Relaxed surfaces of MoSiGa (Fdd2)

Miller indices refer to the conventional cell with roughly a = 4.8 Å, b = 8.8 Å, c = 8.2 Å. A slab's termination, or an adsorbate's site, needn't be the most stable one. Unless it was free, the lattice is the bulk crystal's, which may come from another functional.

A (111) slab (12 Ga, 12 Mo and 12 Si atoms), relaxed in r2SCAN with the first 17 atoms held:
36
Lattice="4.9447 0 0 2.294 9.2809 0 0 0 25.7645" pbc="T T F"
Ga 4.509 1.182 6.124
Ga 2.747 3.16 6.855
Ga 3.86 7.783 6.9
Mo 5.241 3.469 7.415
Mo 6.353 8.257 7.426
Mo 1.447 0.973 8.226
Mo 2.635 5.554 8.23
Si 5.123 6.065 8.293
Si 3.905 1.472 8.601
Si 1.504 3.359 9.493
Si 2.651 7.999 9.493
Ga 3.976 3.904 9.768
Ga 5.123 8.545 9.768
Ga 0.357 1.115 10.7
Ga 1.504 5.755 10.7
Mo 2.829 1.777 11.034
Mo 3.976 6.418 11.034
Mo 5.292 3.633 11.955
Mo 6.44 8.243 11.954
Si 2.807 4.285 12.27
Si 3.982 8.905 12.327
Si 4.149 1.463 13.221
Si 5.321 6.136 13.226
Ga 1.696 2.022 13.498
Ga 2.855 6.671 13.531
Ga 4.158 3.884 14.304
Ga 5.33 8.535 14.553
Mo 1.656 4.507 14.736
Mo 2.837 9.195 14.674
Mo 4.231 6.36 15.72
Mo 2.988 1.822 15.787
Si 5.48 2.304 15.868
Si 1.786 6.815 15.988
Si 3.612 4.137 16.643
Si 3.992 8.702 16.918
Ga 4.375 0.217 17.298

A (111) slab (12 Ga, 12 Mo and 12 Si atoms), relaxed in r2SCAN with the first 19 atoms held:
36
Lattice="4.9447 0 0 2.294 9.2809 0 0 0 25.7645" pbc="T T F"
Ga 4.368 0.209 5.976
Si 3.985 8.696 6.354
Si 3.599 4.142 6.617
Si 1.775 6.825 7.303
Si 5.479 2.3 7.386
Mo 2.985 1.821 7.481
Mo 4.219 6.362 7.559
Mo 1.66 4.51 8.532
Mo 2.826 9.19 8.6
Ga 5.314 8.54 8.732
Ga 4.166 3.881 8.944
Ga 1.682 2.027 9.768
Ga 2.829 6.667 9.768
Si 4.154 1.481 10.043
Si 5.301 6.122 10.043
Si 2.829 4.271 10.975
Si 3.976 8.911 10.975
Mo 5.301 3.628 11.299
Mo 6.448 8.269 11.299
Mo 2.852 1.762 12.222
Mo 3.972 6.407 12.191
Ga 0.377 1.108 12.568
Ga 1.475 5.801 12.654
Ga 4.024 3.943 13.53
Ga 5.121 8.488 13.533
Si 1.562 3.384 13.678
Si 2.682 7.994 13.732
Si 3.935 1.45 14.644
Mo 1.476 1.004 15.027
Mo 2.655 5.557 15.056
Si 5.146 6.048 15.067
Mo 5.329 3.424 15.823
Mo 6.4 8.247 15.829
Ga 2.832 3.153 16.383
Ga 3.901 7.812 16.374
Ga 4.556 1.16 17.134

A (111) slab with H added as an adsorbate (24 Ga, 1 H, 24 Mo and 24 Si atoms), relaxed in r2SCAN with the first 38 atoms held:
73
Lattice="-2.6506 9.2809 0 -9.8893 0 0 0 0 25.7645" pbc="T T F"
Ga -5.522 0.209 5.976
Ga -0.577 0.209 5.976
Si -10.849 8.696 6.354
Si -5.904 8.696 6.354
Si -6.291 4.142 6.617
Si -1.346 4.142 6.617
Si -8.115 6.825 7.303
Si -3.17 6.825 7.303
Si -9.354 2.3 7.386
Si -4.41 2.3 7.386
Mo -6.904 1.821 7.481
Mo -1.96 1.821 7.481
Mo -10.615 6.362 7.559
Mo -5.671 6.362 7.559
Mo -8.229 4.51 8.532
Mo -3.285 4.51 8.532
Mo -12.008 9.19 8.6
Mo -7.063 9.19 8.6
Ga -9.52 8.54 8.732
Ga -4.576 8.54 8.732
Ga -10.668 3.881 8.944
Ga -5.724 3.881 8.944
Ga -8.207 2.027 9.768
Ga -3.263 2.027 9.768
Ga -7.06 6.667 9.768
Ga -2.116 6.667 9.768
Si -5.735 1.481 10.043
Si -0.79 1.481 10.043
Si -9.533 6.122 10.043
Si -4.588 6.122 10.043
Si -7.06 4.271 10.975
Si -2.116 4.271 10.975
Si -10.858 8.911 10.975
Si -5.913 8.911 10.975
Mo -9.533 3.628 11.299
Mo -4.588 3.628 11.299
Mo -8.386 8.269 11.299
Mo -3.441 8.269 11.299
Mo -7.038 1.76 12.222
Mo -2.094 1.762 12.224
Mo -10.858 6.402 12.197
Mo -5.909 6.406 12.212
Ga -9.516 1.108 12.57
Ga -4.568 1.112 12.569
Ga -3.463 5.796 12.63
Ga -8.408 5.795 12.657
Ga -10.81 3.946 13.521
Ga -5.877 3.928 13.524
Ga -9.715 8.494 13.533
Ga -4.768 8.512 13.534
Si -8.337 3.369 13.681
Si -3.382 3.388 13.675
Si -12.151 7.969 13.727
Si -7.219 8.006 13.719
Si -5.967 1.451 14.646
Si -1.017 1.486 14.646
Si -4.737 6.052 14.942
Mo -8.429 0.977 15.035
Mo -3.471 1.014 15.036
Mo -2.283 5.547 15.031
Mo -7.231 5.551 15.058
Si -9.685 6.07 15.065
Mo -4.577 3.419 15.812
Mo -9.519 3.474 15.821
Mo -8.445 8.249 15.825
Mo -3.507 8.339 15.866
Ga -6 7.771 16.343
Ga -7.074 3.154 16.382
Ga -2.128 3.179 16.387
Ga -10.962 7.803 16.398
Ga -5.34 1.16 17.131
Ga -0.365 1.247 17.126
H -4.471 7.777 17.313

A (111) slab with H added as an adsorbate (24 Ga, 1 H, 24 Mo and 24 Si atoms), relaxed in r2SCAN with the first 38 atoms held:
73
Lattice="-2.6506 9.2809 0 -9.8893 0 0 0 0 25.7645" pbc="T T F"
Ga -5.522 0.209 5.976
Ga -0.577 0.209 5.976
Si -10.849 8.696 6.354
Si -5.904 8.696 6.354
Si -6.291 4.142 6.617
Si -1.346 4.142 6.617
Si -8.115 6.825 7.303
Si -3.17 6.825 7.303
Si -9.354 2.3 7.386
Si -4.41 2.3 7.386
Mo -6.904 1.821 7.481
Mo -1.96 1.821 7.481
Mo -10.615 6.362 7.559
Mo -5.671 6.362 7.559
Mo -8.229 4.51 8.532
Mo -3.285 4.51 8.532
Mo -12.008 9.19 8.6
Mo -7.063 9.19 8.6
Ga -9.52 8.54 8.732
Ga -4.576 8.54 8.732
Ga -10.668 3.881 8.944
Ga -5.724 3.881 8.944
Ga -8.207 2.027 9.768
Ga -3.263 2.027 9.768
Ga -7.06 6.667 9.768
Ga -2.116 6.667 9.768
Si -5.735 1.481 10.043
Si -0.79 1.481 10.043
Si -9.533 6.122 10.043
Si -4.588 6.122 10.043
Si -7.06 4.271 10.975
Si -2.116 4.271 10.975
Si -10.858 8.911 10.975
Si -5.913 8.911 10.975
Mo -9.533 3.628 11.299
Mo -4.588 3.628 11.299
Mo -8.386 8.269 11.299
Mo -3.441 8.269 11.299
Mo -7.037 1.762 12.22
Mo -2.093 1.759 12.226
Mo -10.859 6.401 12.203
Mo -5.919 6.405 12.192
Ga -9.512 1.107 12.566
Ga -4.568 1.11 12.557
Ga -8.407 5.799 12.634
Ga -3.474 5.805 12.664
Ga -10.833 3.923 13.522
Ga -5.875 3.964 13.536
Ga -9.703 8.496 13.528
Ga -4.756 8.484 13.54
Si -8.336 3.38 13.674
Si -3.401 3.388 13.674
Si -12.142 8 13.733
Si -7.197 8.013 13.718
Si -5.95 1.463 14.623
Si -0.997 1.456 14.65
Si -9.752 6.033 14.924
Mo -8.392 0.998 15.013
Mo -3.466 1.026 15
Mo -7.28 5.58 15.076
Mo -2.316 5.551 15.06
Si -4.763 6.064 15.142
Mo -9.523 3.444 15.815
Mo -4.568 3.423 15.825
Mo -8.4 8.145 15.83
Mo -3.461 8.251 15.844
Ga -7.069 3.139 16.367
Ga -2.119 3.148 16.38
Ga -10.909 7.772 16.394
Ga -5.901 7.982 16.435
H -7.557 6.686 16.674
Ga -5.359 1.111 17.106
Ga -0.346 1.162 17.131

A (111) slab with H added as an adsorbate (24 Ga, 1 H, 24 Mo and 24 Si atoms), relaxed in r2SCAN with the first 38 atoms held:
73
Lattice="-2.6506 9.2809 0 -9.8893 0 0 0 0 25.7645" pbc="T T F"
Ga -5.522 0.209 5.976
Ga -0.577 0.209 5.976
Si -10.849 8.696 6.354
Si -5.904 8.696 6.354
Si -6.291 4.142 6.617
Si -1.346 4.142 6.617
Si -8.115 6.825 7.303
Si -3.17 6.825 7.303
Si -9.354 2.3 7.386
Si -4.41 2.3 7.386
Mo -6.904 1.821 7.481
Mo -1.96 1.821 7.481
Mo -10.615 6.362 7.559
Mo -5.671 6.362 7.559
Mo -8.229 4.51 8.532
Mo -3.285 4.51 8.532
Mo -12.008 9.19 8.6
Mo -7.063 9.19 8.6
Ga -9.52 8.54 8.732
Ga -4.576 8.54 8.732
Ga -10.668 3.881 8.944
Ga -5.724 3.881 8.944
Ga -8.207 2.027 9.768
Ga -3.263 2.027 9.768
Ga -7.06 6.667 9.768
Ga -2.116 6.667 9.768
Si -5.735 1.481 10.043
Si -0.79 1.481 10.043
Si -9.533 6.122 10.043
Si -4.588 6.122 10.043
Si -7.06 4.271 10.975
Si -2.116 4.271 10.975
Si -10.858 8.911 10.975
Si -5.913 8.911 10.975
Mo -9.533 3.628 11.299
Mo -4.588 3.628 11.299
Mo -8.386 8.269 11.299
Mo -3.441 8.269 11.299
Mo -7.037 1.761 12.222
Mo -2.093 1.76 12.222
Mo -10.861 6.405 12.196
Mo -5.919 6.405 12.193
Ga -9.514 1.108 12.564
Ga -4.569 1.109 12.558
Ga -3.468 5.794 12.648
Ga -8.413 5.805 12.653
Ga -10.823 3.942 13.525
Ga -5.876 3.945 13.532
Ga -9.707 8.483 13.539
Ga -4.757 8.476 13.524
Si -8.339 3.383 13.671
Si -3.399 3.366 13.69
Si -12.148 7.999 13.728
Si -7.191 8.017 13.735
Si -5.956 1.44 14.634
Si -1.013 1.446 14.642
Mo -8.419 1.01 15.007
Mo -3.453 0.96 14.994
Si -4.752 6.055 15.034
Mo -7.241 5.576 15.058
Mo -2.301 5.555 15.053
Si -9.699 6.046 15.051
Mo -9.517 3.426 15.818
Mo -4.572 3.463 15.849
Mo -3.496 8.238 15.827
Mo -8.442 8.23 15.862
Ga -7.075 3.155 16.361
Ga -2.116 3.161 16.365
Ga -10.941 7.803 16.369
Ga -5.979 7.797 16.396
Ga -0.379 1.151 17.122
Ga -5.153 1.256 17.066
H -8.719 9.136 17.499

A (110) slab (10 Ga, 10 Mo and 10 Si atoms), relaxed in r2SCAN:
30
Lattice="4.9447 0 0 0 8.2892 0 0 0 22.9283" pbc="T T F"
Ga 0.037 5.554 7.116
Ga 2.135 3.642 7.185
Si 2.343 0.479 7.274
Si 4.788 2.477 7.352
Mo 4.844 8.232 7.388
Mo 2.524 6.232 7.474
Mo 3.761 4.084 9.261
Ga 3.769 1.283 9.374
Mo 1.336 2.117 9.379
Si 1.278 4.883 9.379
Si 3.795 6.934 9.436
Ga 1.308 7.551 9.412
Mo 2.651 0.007 11.464
Si 0.178 0.777 11.464
Si 2.651 2.738 11.464
Ga 0.178 3.434 11.464
Ga 2.651 5.418 11.464
Mo 0.178 6.186 11.464
Mo 3.965 2.117 13.549
Si 4.024 4.883 13.55
Si 1.506 6.934 13.493
Ga 3.993 7.551 13.517
Ga 1.532 1.283 13.554
Mo 1.54 4.084 13.667
Mo 2.777 6.232 15.454
Mo 0.458 8.232 15.541
Si 0.513 2.477 15.576
Si 2.958 0.479 15.655
Ga 3.166 3.642 15.744
Ga 0.32 5.554 15.813

A (110) slab with H added as an adsorbate (20 Ga, 1 H, 20 Mo and 20 Si atoms), relaxed in r2SCAN with the first 36 atoms held:
61
Lattice="4.9447 8.2892 0 -4.9447 8.2892 0 0 0 22.9283" pbc="T T F"
Ga 2.135 3.642 5.935
Ga 0.037 5.554 5.866
Ga 2.135 11.931 5.935
Ga 0.037 13.843 5.866
Si -2.601 8.768 6.024
Si 2.343 8.768 6.024
Si -0.156 2.477 6.102
Mo -0.101 8.232 6.138
Mo 4.844 8.232 6.138
Si -0.156 10.766 6.102
Mo -2.421 6.232 6.224
Mo 2.524 6.232 6.224
Mo -1.184 4.084 8.011
Mo -1.184 12.373 8.011
Si 1.278 4.883 8.129
Ga -1.176 9.572 8.124
Ga 3.769 9.572 8.124
Mo -3.608 10.407 8.129
Mo 1.336 10.407 8.129
Si 1.278 13.172 8.129
Si -1.149 6.934 8.186
Si 3.795 6.934 8.186
Ga -3.636 7.551 8.162
Ga 1.308 7.551 8.162
Si 0.178 0.777 10.214
Ga 0.178 3.434 10.214
Ga -2.294 5.418 10.214
Ga 2.651 5.418 10.214
Mo 0.178 6.186 10.214
Mo -2.294 8.297 10.214
Mo 2.651 8.297 10.214
Si 0.178 9.066 10.214
Si -2.294 11.027 10.214
Si 2.651 11.027 10.214
Ga 0.178 11.723 10.214
Mo 0.178 14.475 10.214
Si 1.528 6.9 12.212
Si -3.444 6.961 12.223
Mo -0.991 2.114 12.294
Si -0.903 4.87 12.284
Ga -0.928 7.532 12.266
Ga 3.994 7.554 12.263
Ga -3.44 9.598 12.288
Ga 1.524 9.557 12.298
Mo -0.99 10.391 12.323
Si -0.923 13.163 12.294
Mo 1.545 4.084 12.417
Mo 1.568 12.413 12.452
Mo -2.2 6.183 14.16
Mo 2.75 6.258 14.205
Mo -4.502 8.232 14.292
Mo 0.456 8.247 14.338
Si -2.034 8.756 14.296
Si 0.56 10.808 14.281
Si 0.505 2.474 14.362
Si 2.953 8.801 14.392
Ga -1.719 3.62 14.506
Ga -1.79 11.94 14.495
Ga 0.305 5.544 14.559
Ga 0.28 13.855 14.566
H -0.823 8.925 15.477

A (110) slab with H added as an adsorbate (20 Ga, 1 H, 20 Mo and 20 Si atoms), relaxed in r2SCAN with the first 36 atoms held:
61
Lattice="4.9447 8.2892 0 -4.9447 8.2892 0 0 0 22.9283" pbc="T T F"
Ga 2.135 3.642 5.935
Ga 0.037 5.554 5.866
Ga 2.135 11.931 5.935
Ga 0.037 13.843 5.866
Si -2.601 8.768 6.024
Si 2.343 8.768 6.024
Si -0.156 2.477 6.102
Mo -0.101 8.232 6.138
Mo 4.844 8.232 6.138
Si -0.156 10.766 6.102
Mo -2.421 6.232 6.224
Mo 2.524 6.232 6.224
Mo -1.184 4.084 8.011
Mo -1.184 12.373 8.011
Si 1.278 4.883 8.129
Ga -1.176 9.572 8.124
Ga 3.769 9.572 8.124
Mo -3.608 10.407 8.129
Mo 1.336 10.407 8.129
Si 1.278 13.172 8.129
Si -1.149 6.934 8.186
Si 3.795 6.934 8.186
Ga -3.636 7.551 8.162
Ga 1.308 7.551 8.162
Si 0.178 0.777 10.214
Ga 0.178 3.434 10.214
Ga -2.294 5.418 10.214
Ga 2.651 5.418 10.214
Mo 0.178 6.186 10.214
Mo -2.294 8.297 10.214
Mo 2.651 8.297 10.214
Si 0.178 9.066 10.214
Si -2.294 11.027 10.214
Si 2.651 11.027 10.214
Ga 0.178 11.723 10.214
Mo 0.178 14.475 10.214
Si -3.421 6.931 12.229
Si 1.52 6.964 12.232
Mo -0.969 2.124 12.31
Si -0.936 4.878 12.275
Ga 4.015 7.547 12.283
Ga -0.941 7.551 12.276
Ga -3.414 9.571 12.297
Ga 1.542 9.596 12.314
Mo -0.979 10.41 12.276
Si -0.939 13.149 12.262
Mo 1.523 4.113 12.421
Mo 1.54 12.374 12.41
Mo 2.763 6.207 14.185
Si 0.528 2.464 14.348
Mo -2.24 6.311 14.281
Mo -4.387 8.191 14.328
Mo 0.492 8.26 14.291
Si -1.899 8.901 14.336
Si 0.456 10.782 14.348
Si 3.008 8.753 14.378
Ga -1.764 3.695 14.489
Ga 0.269 5.594 14.532
Ga -1.871 11.873 14.505
Ga 0.259 13.702 14.463
H -3.484 6.989 15.514

A (113) slab (8 Ga, 8 Mo and 8 Si atoms), relaxed in r2SCAN with the first 12 atoms held:
24
Lattice="4.9447 0 0 -1.5036 7.5087 0 0 0 22.1348" pbc="T T F"
Mo 0 4.563 9.636
Ga 1.147 7.037 9.594
Si 3.798 2.076 9.661
Ga 1.325 2.413 10.17
Si 2.472 4.96 10.237
Mo -1.325 7.447 10.212
Mo 2.651 1.082 11.94
Ga 3.798 3.557 11.898
Si 0 6.104 11.965
Si 0.178 1.479 12.541
Mo 1.325 3.966 12.516
Ga 2.472 6.441 12.474
Ga 0.003 3.117 7.199
Mo 3.838 0.585 7.543
Si 1.335 5.561 7.471
Ga -1.175 5.917 7.71
Si 1.37 1.031 7.8
Mo 2.506 3.395 8.019
Si 2.707 2.718 14.249
Mo 3.827 5.1 14.154
Ga 1.39 0.097 14.478
Mo 3.873 0.534 14.545
Si 1.368 5.528 14.744
Ga 0.19 2.901 14.837

A (113) slab (8 Ga, 8 Mo and 8 Si atoms), relaxed in r2SCAN with the first 12 atoms held:
24
Lattice="4.9447 0 0 -1.5036 7.5087 0 0 0 22.1348" pbc="T T F"
Ga 0.003 3.117 5.949
Si 1.335 5.561 6.221
Mo 3.838 0.585 6.293
Ga -1.175 5.917 6.459
Si 1.37 1.031 6.55
Mo 2.506 3.395 6.769
Ga 1.147 7.037 8.344
Si 3.798 2.076 8.411
Mo 0 4.563 8.386
Ga 1.325 2.413 8.92
Si 2.472 4.96 8.987
Mo -1.325 7.447 8.962
Ga 3.78 3.561 10.685
Si -0.017 6.112 10.771
Mo 2.69 1.078 10.854
Si 0.238 1.501 11.24
Ga 2.472 6.378 11.155
Mo 1.293 3.97 11.251
Mo 3.784 5.109 12.932
Si 2.655 2.794 13.084
Mo 3.786 0.561 13.186
Ga 1.304 0.093 13.251
Si 1.33 5.522 13.49
Ga 0.162 2.906 13.573

A (113) slab (8 Ga, 8 Mo and 8 Si atoms), relaxed in r2SCAN with the first 12 atoms held:
24
Lattice="4.9447 0 0 -1.5036 7.5087 0 0 0 22.1348" pbc="T T F"
Ga 0.19 2.901 6.048
Si 1.368 5.528 6.141
Mo 3.873 0.534 6.34
Ga 1.39 0.097 6.407
Si 2.707 2.718 6.636
Mo 3.827 5.1 6.73
Si 0.178 1.479 8.344
Mo 1.325 3.966 8.368
Ga 2.472 6.441 8.411
Mo 2.651 1.082 8.944
Si 0 6.104 8.92
Ga 3.798 3.557 8.987
Si 2.481 4.976 10.729
Ga 1.329 2.403 10.756
Mo -1.411 7.452 10.81
Si 3.806 2.139 11.168
Mo 0.008 4.571 11.236
Ga 1.039 7.058 11.257
Mo 2.528 3.387 12.888
Si 1.439 1.043 13.13
Mo 3.907 0.528 13.238
Ga -1.145 5.834 13.273
Si 1.348 5.556 13.387
Ga 0.016 3.118 13.697

A (113) slab with H added as an adsorbate (16 Ga, 1 H, 16 Mo and 16 Si atoms), relaxed in r2SCAN with the first 24 atoms held:
49
Lattice="3.441 7.5087 0 -9.8893 0 0 0 0 22.1348" pbc="T T F"
Ga -4.755 2.901 6.048
Ga 0.19 2.901 6.048
Si -3.577 5.528 6.141
Si 1.368 5.528 6.141
Mo -6.016 0.534 6.34
Mo -1.072 0.534 6.34
Ga -8.499 0.097 6.407
Ga -3.555 0.097 6.407
Si -7.182 2.718 6.636
Si -2.238 2.718 6.636
Mo -6.062 5.1 6.73
Mo -1.117 5.1 6.73
Si -4.766 1.479 8.344
Si 0.178 1.479 8.344
Mo -3.619 3.966 8.368
Mo 1.325 3.966 8.368
Ga -2.472 6.441 8.411
Ga 2.472 6.441 8.411
Mo -7.239 1.082 8.944
Mo -2.294 1.082 8.944
Si -4.945 6.104 8.92
Si 0 6.104 8.92
Ga -6.092 3.557 8.987
Ga -1.147 3.557 8.987
Ga -8.556 2.44 10.727
Ga -3.613 2.448 10.718
Si -7.414 5.001 10.71
Si -2.465 5.007 10.701
Mo -6.282 7.475 10.659
Mo -1.341 7.465 10.656
Si -6.067 2.076 11.229
Si -1.12 2.102 11.206
Mo -4.949 4.59 11.303
Mo 0 4.612 11.253
Ga -3.836 7.092 11.31
Ga 1.122 7.094 11.312
Si -3.729 0.979 12.912
Mo -7.389 3.413 12.882
Si -8.594 1.059 13.015
Mo -2.445 3.295 12.961
Ga -1.195 5.93 13.228
Ga -6.157 5.995 13.177
Mo -6.13 0.597 13.4
Mo -1.205 0.708 13.434
Si -3.625 5.562 13.407
Si 1.308 5.611 13.455
Ga -4.969 3.094 13.726
Ga 0.055 3.213 13.658
H -2.113 2.133 14.385

A (113) slab with H added as an adsorbate (16 Ga, 1 H, 16 Mo and 16 Si atoms), relaxed in r2SCAN with the first 24 atoms held:
49
Lattice="3.441 7.5087 0 -9.8893 0 0 0 0 22.1348" pbc="T T F"
Ga -4.941 3.117 5.949
Ga 0.003 3.117 5.949
Si -3.609 5.561 6.221
Si 1.335 5.561 6.221
Mo -6.052 0.585 6.293
Mo -1.107 0.585 6.293
Ga -6.119 5.917 6.459
Ga -1.175 5.917 6.459
Si -8.519 1.031 6.55
Si -3.575 1.031 6.55
Mo -7.384 3.395 6.769
Mo -2.439 3.395 6.769
Ga -3.798 7.037 8.344
Ga 1.147 7.037 8.344
Si -6.092 2.076 8.411
Si -1.147 2.076 8.411
Mo -4.945 4.563 8.386
Mo 0 4.563 8.386
Ga -8.564 2.413 8.92
Ga -3.619 2.413 8.92
Si -7.417 4.96 8.987
Si -2.472 4.96 8.987
Mo -6.27 7.447 8.962
Mo -1.325 7.447 8.962
Ga -6.105 3.558 10.684
Ga -1.169 3.563 10.692
Mo -7.208 1.076 10.823
Si -4.951 6.113 10.761
Si -0.004 6.109 10.772
Mo -2.247 1.071 10.873
Ga -2.456 6.385 11.135
Si -4.717 1.471 11.213
Si 0.242 1.505 11.232
Mo 1.296 3.966 11.243
Ga 2.485 6.371 11.163
Mo -3.653 3.978 11.304
Mo -6.078 5.085 12.946
Mo -1.156 5.109 12.941
Si -7.254 2.772 13.071
Si -2.279 2.8 13.113
Ga -8.602 0.153 13.239
Mo -6.114 0.536 13.19
Mo -1.175 0.569 13.178
Ga -3.65 0.072 13.278
Si -3.594 5.643 13.421
Ga -4.791 2.789 13.491
Si 1.353 5.516 13.49
Ga 0.157 2.917 13.583
H -4.88 5.043 14.399

A (113) slab (16 Ga, 16 Mo and 16 Si atoms), relaxed in r2SCAN with the first 24 atoms held:
48
Lattice="3.441 7.5087 0 -9.8893 0 0 0 0 22.1348" pbc="T T F"
Ga -4.755 2.901 6.048
Ga 0.19 2.901 6.048
Si -3.577 5.528 6.141
Si 1.368 5.528 6.141
Mo -6.016 0.534 6.34
Mo -1.072 0.534 6.34
Ga -8.499 0.097 6.407
Ga -3.555 0.097 6.407
Si -7.182 2.718 6.636
Si -2.238 2.718 6.636
Mo -6.062 5.1 6.73
Mo -1.117 5.1 6.73
Si -4.766 1.479 8.344
Si 0.178 1.479 8.344
Mo -3.619 3.966 8.368
Mo 1.325 3.966 8.368
Ga -2.472 6.441 8.411
Ga 2.472 6.441 8.411
Mo -7.239 1.082 8.944
Mo -2.294 1.082 8.944
Si -4.945 6.104 8.92
Si 0 6.104 8.92
Ga -6.092 3.557 8.987
Ga -1.147 3.557 8.987
Ga -8.566 2.411 10.742
Si -7.413 4.992 10.721
Si -2.461 4.97 10.728
Mo -6.336 7.455 10.742
Ga -3.611 2.4 10.761
Mo -1.421 7.456 10.838
Si -1.129 2.114 11.195
Si -6.088 2.151 11.154
Mo -4.937 4.569 11.237
Ga -3.916 7.043 11.248
Mo 0.01 4.58 11.251
Ga 1.06 7.084 11.289
Mo -7.369 3.392 12.874
Mo -2.42 3.387 12.895
Si -8.483 1.042 13.066
Mo -5.967 0.525 13.198
Si -3.502 1.049 13.2
Ga -6.097 5.872 13.241
Mo -1.072 0.562 13.314
Ga -1.156 5.821 13.283
Si -3.604 5.559 13.387
Si 1.345 5.567 13.408
Ga -4.939 3.12 13.684
Ga 0.019 3.126 13.709
